Relaxed surfaces of TiVF6 (Fm-3m)

Miller indices refer to the conventional cell with roughly a = 7.8 Å. A slab's termination, or an adsorbate's site, needn't be the most stable one. Unless it was free, the lattice is the bulk crystal's, which may come from another functional.

A (100) slab (24 F, 4 Ti and 4 V atoms), relaxed in r2SCAN:
32
Lattice="5.5036 0 0 0 5.5036 0 0 0 30.1703" pbc="T T F"
F 2.752 2.752 7.361
Ti 2.752 2.752 9.134
F 1.404 1.404 9.198
F 4.099 1.404 9.198
F 1.404 4.099 9.198
F 4.099 4.099 9.198
V 0 0 9.335
F 2.752 2.752 11.084
F 0 0 11.284
F 1.338 1.338 13.145
F 4.166 1.338 13.145
V 2.752 2.752 13.088
F 1.338 4.166 13.145
F 4.166 4.166 13.145
Ti 0 0 13.186
F 0 0 15.069
F 2.752 2.752 15.101
F 1.414 1.414 17.025
F 4.09 1.414 17.025
Ti 2.752 2.752 16.984
F 1.414 4.09 17.025
F 4.09 4.09 17.025
V 0 0 17.082
F 2.752 2.752 18.886
F 0 0 19.086
V 2.752 2.752 20.835
Ti 0 0 21.036
F 1.347 1.347 20.972
F 4.156 1.347 20.972
F 1.347 4.156 20.972
F 4.156 4.156 20.972
F 0 0 22.809
